Relaxed structures: I4mm BaSrTi2O6(110) [perovskite (100)] on Pbca ZnSb(100)

2 cells of BaSrTi2O6(110) on 1 of ZnSb(100), with [001] along [010]; the film is strained by +2.7% and −3.0% in the plane and +0.5% along its normal. The learned potential PET-MAD placed the film on the substrate, for up to three pairs of terminations. DFT then relaxed up to 6 Å on each side of the interface, with the rest of the substrate held and the rest of the film rigid, and the same atoms of each slab alone.

The interface (10 Ba, 60 O, 32 Sb, 10 Sr, 20 Ti and 32 Zn atoms), relaxed in r2SCAN+rVV10:
164
Lattice="7.6915 0 0 0 8.0971 0 0 0 60.48" pbc="T T F"
Sb 7.013 0.849 7.89
Sb 4.516 4.879 7.882
Zn 0.891 2.4 9.209
Zn 2.954 6.443 9.202
Zn 5.024 1.188 9.549
Zn 6.511 5.238 9.538
Sb 3.299 3.208 9.845
Sb 0.543 7.261 9.839
Sb 7.036 3.211 11.277
Sb 4.499 7.255 11.277
Zn 0.803 1.007 11.939
Zn 3.041 5.053 11.94
Zn 4.645 3.007 12.394
Zn 6.894 7.056 12.39
Sb 3.206 0.886 13.05
Sb 0.639 4.934 13.05
Sb 7.052 0.886 14.385
Sb 4.485 4.934 14.385
Zn 0.808 3.025 15.025
Zn 3.038 7.073 15.025
Zn 4.654 1.024 15.507
Zn 6.884 5.072 15.507
Sb 3.206 3.163 16.147
Sb 0.639 7.211 16.147
Sb 7.052 3.163 17.482
Sb 4.485 7.211 17.482
Zn 0.808 1.024 18.122
Zn 3.038 5.072 18.122
Zn 4.654 3.025 18.604
Zn 6.884 7.073 18.604
Sb 3.206 0.886 19.244
Sb 0.639 4.934 19.244
Sb 7.052 0.886 20.579
Sb 4.485 4.934 20.579
Zn 0.808 3.025 21.219
Zn 3.038 7.073 21.219
Zn 4.654 1.024 21.701
Zn 6.884 5.072 21.701
Sb 3.206 3.163 22.341
Sb 0.639 7.211 22.341
Sb 7.052 3.163 23.676
Sb 4.485 7.211 23.676
Zn 0.808 1.024 24.316
Zn 3.038 5.072 24.316
Zn 4.654 3.025 24.798
Zn 6.884 7.073 24.798
Sb 3.206 0.886 25.438
Sb 0.639 4.934 25.438
Sb 7.022 0.9 26.742
Sb 4.511 4.95 26.742
Zn 0.752 3.011 27.435
Zn 3.089 7.06 27.432
Zn 4.644 0.999 27.921
Zn 6.89 5.046 27.919
Sb 3.176 3.228 28.488
Sb 0.666 7.273 28.485
Sb 7.136 3.282 30.03
Sb 4.409 7.311 30.018
Zn 1.118 1.2 30.23
Zn 2.721 5.239 30.253
Zn 4.711 2.468 30.6
Zn 6.84 6.506 30.606
Sb 3.093 0.934 31.916
Sb 0.756 4.987 31.961
O 1.762 1.808 34.716
O 5.734 1.798 34.737
Ba 3.753 3.72 34.665
O 5.612 5.842 34.735
O 1.891 5.864 34.705
Ba 7.586 7.773 34.663
Sr 7.578 3.663 34.974
Sr 3.759 7.713 34.978
Ti 1.817 1.658 36.623
O 3.746 1.743 36.634
Ti 5.675 1.66 36.623
O 1.87 3.825 36.641
Ti 1.828 5.708 36.626
Ti 5.663 5.708 36.62
O 7.596 5.791 36.63
O 1.777 7.871 36.645
O 7.596 1.812 36.701
O 5.62 3.819 36.657
O 3.744 5.86 36.697
O 5.72 7.867 36.657
O 1.815 5.835 38.65
O 1.841 1.788 38.655
O 5.663 1.786 38.661
Sr 3.744 3.69 38.653
Ba 7.587 3.745 38.674
O 5.686 5.836 38.662
Sr 7.582 7.74 38.654
Ba 3.744 7.793 38.675
Ti 1.804 1.657 40.616
Ti 5.65 1.657 40.615
O 3.757 1.837 40.589
O 1.827 3.86 40.616
O 5.674 3.86 40.623
Ti 1.804 5.706 40.615
Ti 5.65 5.706 40.616
O 7.603 5.885 40.589
O 1.828 7.908 40.623
O 5.673 7.908 40.616
O 7.603 1.838 40.651
O 3.757 5.887 40.651
O 1.843 1.779 42.603
O 5.664 1.782 42.603
Ba 3.737 3.745 42.601
Sr 7.577 3.711 42.6
O 1.819 5.83 42.603
O 5.689 5.827 42.603
Sr 3.732 7.76 42.6
Ba 7.582 7.793 42.601
Ti 1.804 1.657 44.581
Ti 5.65 1.657 44.582
O 3.757 1.838 44.617
O 7.603 1.837 44.554
O 1.828 3.86 44.589
O 5.673 3.86 44.582
Ti 1.804 5.706 44.582
Ti 5.65 5.706 44.581
O 3.757 5.885 44.554
O 7.603 5.887 44.617
O 1.827 7.908 44.582
O 5.674 7.908 44.589
O 1.819 1.782 46.568
O 5.689 1.779 46.568
Sr 3.732 3.711 46.566
Ba 7.582 3.745 46.566
O 1.843 5.827 46.568
O 5.664 5.83 46.568
Ba 3.737 7.793 46.566
Sr 7.577 7.76 46.566
Ti 1.809 1.652 48.518
Ti 5.655 1.652 48.518
O 3.752 1.841 48.504
O 1.842 3.875 48.527
O 5.654 3.875 48.528
Ti 1.81 5.7 48.518
Ti 5.655 5.7 48.518
O 7.597 5.889 48.504
O 1.808 7.923 48.528
O 5.687 7.923 48.527
O 7.597 1.857 48.583
O 3.751 5.906 48.583
O 1.842 1.794 50.517
O 5.655 1.794 50.517
O 1.809 5.842 50.517
O 5.688 5.842 50.517
Ba 3.744 3.748 50.579
Sr 7.588 3.684 50.637
Sr 3.742 7.733 50.637
Ba 7.59 7.796 50.579
Ti 1.834 1.641 52.381
Ti 5.651 1.64 52.381
O 1.762 3.906 52.43
O 5.735 3.907 52.43
Ti 1.805 5.689 52.381
Ti 5.68 5.689 52.381
O 1.889 7.956 52.43
O 5.608 7.955 52.43
O 7.597 1.828 52.53
O 3.751 5.877 52.53
O 3.751 1.883 52.59
O 7.596 5.932 52.59

The strained slab of I4mm BaSrTi2O6(110) [perovskite (100)] alone (10 Ba, 60 O, 10 Sr and 20 Ti atoms), relaxed in r2SCAN+rVV10:
100
Lattice="7.6915 0 0 0 8.0971 0 0 0 32" pbc="T T F"
Ba 3.746 3.745 7.05
Ba 7.592 7.792 7.05
O 1.784 1.811 7.073
O 5.714 1.815 7.073
O 1.869 5.864 7.073
O 5.63 5.859 7.073
Sr 7.59 3.713 7.335
Sr 3.745 7.762 7.335
Ti 1.816 1.686 8.978
Ti 5.674 1.686 8.979
O 3.748 1.768 8.993
O 7.594 1.839 9.033
O 1.866 3.842 9.001
O 5.627 3.842 9.002
Ti 1.828 5.735 8.979
Ti 5.661 5.735 8.979
O 7.594 5.817 8.992
O 3.748 5.888 9.033
O 1.781 7.891 9.002
O 5.712 7.89 9.001
O 1.836 1.805 11.006
O 5.667 1.804 11.004
Sr 3.74 3.71 11.024
Ba 7.588 3.764 11.035
O 1.821 5.853 11.004
O 5.682 5.854 11.005
Ba 3.742 7.813 11.035
Sr 7.586 7.76 11.024
O 3.757 1.855 12.945
O 7.603 5.903 12.945
Ti 1.804 1.675 12.973
Ti 5.65 1.675 12.972
O 7.603 1.857 13.008
O 1.827 3.878 12.973
O 5.674 3.878 12.98
Ti 1.804 5.724 12.972
Ti 5.65 5.724 12.973
O 3.757 5.905 13.008
O 1.828 7.927 12.98
O 5.673 7.926 12.973
O 1.843 1.797 14.959
O 5.664 1.8 14.96
Sr 7.577 3.729 14.957
Ba 3.736 3.763 14.958
O 1.819 5.849 14.96
O 5.689 5.845 14.959
Sr 3.732 7.778 14.957
Ba 7.582 7.812 14.958
Ti 1.804 1.675 16.937
Ti 5.65 1.675 16.939
O 7.603 1.855 16.911
O 1.828 3.878 16.946
O 5.673 3.878 16.938
Ti 1.804 5.724 16.939
Ti 5.65 5.724 16.937
O 3.757 5.903 16.911
O 1.827 7.926 16.938
O 5.674 7.927 16.946
O 3.757 1.857 16.974
O 7.603 5.905 16.974
O 1.819 1.8 18.925
O 5.689 1.797 18.925
Sr 3.732 3.729 18.922
Ba 7.582 3.763 18.923
O 1.843 5.845 18.925
O 5.664 5.849 18.925
Ba 3.736 7.812 18.923
Sr 7.577 7.778 18.922
Ti 1.809 1.67 20.875
Ti 5.655 1.67 20.874
O 3.751 1.859 20.861
O 7.597 1.875 20.94
O 1.841 3.893 20.884
O 5.654 3.893 20.885
Ti 1.81 5.718 20.874
Ti 5.655 5.719 20.875
O 3.751 5.924 20.94
O 7.597 5.907 20.861
O 1.808 7.941 20.885
O 5.687 7.941 20.884
O 1.842 1.812 22.873
O 5.655 1.812 22.873
Ba 3.744 3.766 22.935
O 1.809 5.861 22.873
O 5.688 5.861 22.873
Ba 7.59 7.814 22.935
Sr 7.588 3.703 22.994
Sr 3.742 7.751 22.994
Ti 1.834 1.659 24.737
Ti 5.651 1.658 24.737
Ti 1.805 5.707 24.737
Ti 5.68 5.707 24.737
O 1.762 3.925 24.787
O 5.734 3.925 24.787
O 1.889 7.974 24.787
O 5.608 7.973 24.787
O 7.597 1.846 24.886
O 3.751 1.902 24.946
O 3.751 5.895 24.886
O 7.596 5.95 24.946

The interface (10 Ba, 60 O, 32 Sb, 10 Sr, 20 Ti and 32 Zn atoms), relaxed in r2SCAN+rVV10:
164
Lattice="7.6915 0 0 0 8.0971 0 0 0 57.6" pbc="T T F"
Sb 7.013 0.849 6.726
Sb 4.516 4.879 6.718
Zn 0.891 2.4 8.044
Zn 2.954 6.443 8.038
Zn 5.024 1.188 8.384
Zn 6.511 5.238 8.373
Sb 3.299 3.208 8.68
Sb 0.543 7.261 8.675
Sb 7.036 3.211 10.112
Sb 4.499 7.255 10.113
Zn 0.803 1.007 10.774
Zn 3.041 5.053 10.776
Zn 4.645 3.007 11.23
Zn 6.894 7.056 11.226
Sb 3.206 0.886 11.885
Sb 0.639 4.934 11.885
Sb 7.052 0.886 13.22
Sb 4.485 4.934 13.22
Zn 0.808 3.025 13.86
Zn 3.038 7.073 13.86
Zn 4.654 1.024 14.342
Zn 6.884 5.072 14.342
Sb 3.206 3.163 14.982
Sb 0.639 7.211 14.982
Sb 7.052 3.163 16.317
Sb 4.485 7.211 16.317
Zn 0.808 1.024 16.957
Zn 3.038 5.072 16.957
Zn 4.654 3.025 17.439
Zn 6.884 7.073 17.439
Sb 3.206 0.886 18.079
Sb 0.639 4.934 18.079
Sb 7.052 0.886 19.414
Sb 4.485 4.934 19.414
Zn 0.808 3.025 20.054
Zn 3.038 7.073 20.054
Zn 4.654 1.024 20.536
Zn 6.884 5.072 20.536
Sb 3.206 3.163 21.176
Sb 0.639 7.211 21.176
Sb 7.052 3.163 22.511
Sb 4.485 7.211 22.511
Zn 0.808 1.024 23.151
Zn 3.038 5.072 23.151
Zn 4.654 3.025 23.633
Zn 6.884 7.073 23.633
Sb 3.206 0.886 24.273
Sb 0.639 4.934 24.273
Sb 4.493 4.999 25.543
Sb 7.08 0.876 25.575
Zn 0.772 3.018 26.24
Zn 3.041 7.109 26.343
Zn 4.7 0.963 26.734
Zn 6.823 5.041 26.776
Sb 3.227 3.171 27.253
Sb 0.587 7.152 27.365
Zn 2.967 5.507 28.598
Zn 0.825 1.153 28.895
Sb 7.041 3.33 28.901
Sb 4.707 7.416 28.881
Zn 4.541 2.788 29.583
Sb 2.926 0.945 30.398
Sb 1.175 4.911 30.363
Zn 7.625 6.561 31.791
O 0.112 0.326 32.721
O 3.945 4.391 32.975
O 6.04 6.456 32.994
Ti 1.997 0.171 33.068
Ti 2.088 4.126 33.063
O 1.894 6.462 33.108
Ti 5.819 0.249 33.233
O 5.804 2.302 33.193
O 2.085 2.355 33.174
Ti 5.866 4.127 33.221
O 0.025 4.326 33.209
O 4.005 0.26 33.287
Sr 3.895 2.199 35.03
Ba 0.132 2.252 35.027
Ba 3.922 6.277 34.976
O 6.035 0.211 35.052
O 1.944 0.286 35.053
O 2.051 4.34 35.066
O 5.775 4.315 35.06
Sr 0.12 6.195 35.053
O 3.965 0.321 36.946
Ti 2.01 0.141 37.016
O 2.02 2.343 37.038
O 5.876 2.336 37.033
Ti 2.031 4.193 37.02
O 0.086 4.362 36.982
O 2.035 6.391 37.033
O 5.853 6.384 37.046
Ti 5.87 0.124 37.073
O 0.103 0.311 37.108
Ti 5.859 4.175 37.073
O 3.947 4.357 37.091
O 2.045 0.253 39.009
O 5.866 0.256 39.01
Sr 0.087 2.186 39.007
Ba 3.938 2.219 39.008
O 2.02 4.305 39.01
O 5.891 4.301 39.009
Sr 3.933 6.234 39.007
Ba 0.092 6.268 39.008
Ti 2.005 0.131 40.987
Ti 5.851 0.131 40.989
O 0.113 0.311 40.961
O 3.959 0.313 41.024
O 2.029 2.334 40.996
O 5.875 2.334 40.988
Ti 2.005 4.18 40.989
Ti 5.851 4.18 40.987
O 0.113 4.361 41.024
O 3.959 4.359 40.961
O 2.029 6.382 40.988
O 5.875 6.383 40.996
O 2.02 0.256 42.975
O 5.891 0.253 42.975
Ba 0.092 2.219 42.973
Sr 3.933 2.186 42.972
O 2.045 4.301 42.975
O 5.866 4.305 42.975
Sr 0.087 6.234 42.972
Ba 3.938 6.268 42.973
O 3.959 0.311 44.926
O 0.113 4.359 44.926
Ti 2.005 0.131 44.954
Ti 5.851 0.131 44.953
O 0.113 0.313 44.989
O 2.029 2.334 44.954
O 5.875 2.334 44.961
Ti 2.005 4.18 44.953
Ti 5.851 4.18 44.954
O 3.959 4.361 44.989
O 2.029 6.383 44.961
O 5.875 6.382 44.954
O 2.023 0.262 46.92
O 5.884 0.265 46.919
Sr 0.093 2.168 46.904
Ba 3.944 2.217 46.896
O 2.038 4.313 46.919
O 5.869 4.31 46.92
Sr 3.939 6.216 46.904
Ba 0.098 6.265 46.896
Ti 2.025 0.145 48.949
Ti 5.86 0.144 48.95
O 0.105 0.237 48.935
O 3.95 0.298 48.896
O 1.988 2.301 48.931
O 5.907 2.301 48.937
Ti 2.014 4.193 48.95
Ti 5.87 4.194 48.949
O 0.104 4.346 48.896
O 3.95 4.285 48.935
O 5.834 6.35 48.931
O 2.061 6.35 48.937
Sr 3.941 2.172 50.591
Sr 0.095 6.22 50.591
O 2.069 0.278 50.852
O 5.834 0.268 50.853
Ba 0.099 2.201 50.877
O 1.988 4.317 50.853
O 5.915 4.327 50.852
Ba 3.945 6.25 50.877

The strained slab of I4mm BaSrTi2O6(110) [perovskite (100)] alone (10 Ba, 60 O, 10 Sr and 20 Ti atoms), relaxed in r2SCAN+rVV10:
100
Lattice="7.6915 0 0 0 8.0971 0 0 0 32" pbc="T T F"
O 0.108 0.33 7.059
O 3.955 0.276 7.121
O 0.108 4.325 7.122
O 3.953 4.379 7.059
O 2.094 2.356 7.215
O 5.814 2.355 7.216
O 1.967 6.405 7.215
O 5.939 6.405 7.217
Ti 2.013 0.089 7.257
Ti 5.888 0.09 7.257
Ti 2.043 4.138 7.256
Ti 5.859 4.137 7.256
Sr 3.952 2.134 8.998
Sr 0.105 6.181 8.998
O 2.014 0.242 9.121
O 5.893 0.242 9.121
Ba 0.105 2.201 9.055
O 2.047 4.289 9.12
O 5.86 4.29 9.122
Ba 3.951 6.249 9.055
Ti 2.022 0.099 11.119
Ti 5.868 0.099 11.118
O 0.107 0.28 11.137
O 3.953 0.293 11.062
O 2.012 2.316 11.113
O 5.889 2.316 11.113
Ti 2.023 4.147 11.119
Ti 5.868 4.147 11.118
O 0.108 4.342 11.062
O 3.953 4.328 11.137
O 2.043 6.364 11.113
O 5.858 6.365 11.113
O 2.049 0.227 13.075
O 5.87 0.23 13.075
Sr 0.091 2.159 13.072
Ba 3.942 2.193 13.073
O 2.024 4.278 13.075
O 5.894 4.275 13.075
Ba 0.096 6.241 13.073
Sr 3.937 6.208 13.072
O 0.117 0.284 15.026
O 3.963 4.333 15.026
Ti 2.009 0.105 15.053
Ti 5.855 0.105 15.054
O 3.962 0.286 15.089
O 2.033 2.308 15.061
O 5.878 2.307 15.054
Ti 2.009 4.154 15.054
Ti 5.855 4.154 15.053
O 0.117 4.335 15.089
O 2.033 6.356 15.054
O 5.879 6.356 15.061
O 2.024 0.23 17.04
O 5.894 0.227 17.04
Ba 0.096 2.193 17.038
Sr 3.937 2.159 17.038
O 2.049 4.275 17.04
O 5.87 4.278 17.04
Sr 0.091 6.208 17.038
Ba 3.942 6.241 17.038
Ti 2.009 0.105 19.019
Ti 5.855 0.105 19.018
O 3.963 0.284 18.992
O 2.033 2.307 19.019
O 5.879 2.308 19.026
Ti 2.009 4.154 19.018
Ti 5.855 4.154 19.019
O 0.117 4.333 18.992
O 2.033 6.356 19.026
O 5.878 6.356 19.019
O 0.117 0.286 19.054
O 3.962 4.335 19.054
O 2.026 0.235 20.985
O 5.888 0.238 20.984
Sr 0.097 2.142 20.969
Ba 3.947 2.19 20.962
O 2.042 4.287 20.984
O 5.872 4.284 20.985
Ba 0.102 6.239 20.962
Sr 3.943 6.19 20.969
Ti 2.029 0.119 23.015
Ti 5.863 0.118 23.015
O 0.108 0.21 23
O 3.954 0.272 22.961
O 1.992 2.275 22.996
O 5.911 2.275 23.002
Ti 2.018 4.167 23.015
Ti 5.874 4.167 23.015
O 0.108 4.32 22.961
O 3.954 4.259 23
O 2.065 6.324 23.002
O 5.838 6.324 22.996
Sr 3.945 2.145 24.656
Sr 0.099 6.194 24.656
O 5.837 0.242 24.918
O 2.073 0.252 24.917
Ba 0.103 2.175 24.942
O 1.992 4.29 24.918
O 5.919 4.301 24.917
Ba 3.949 6.224 24.942
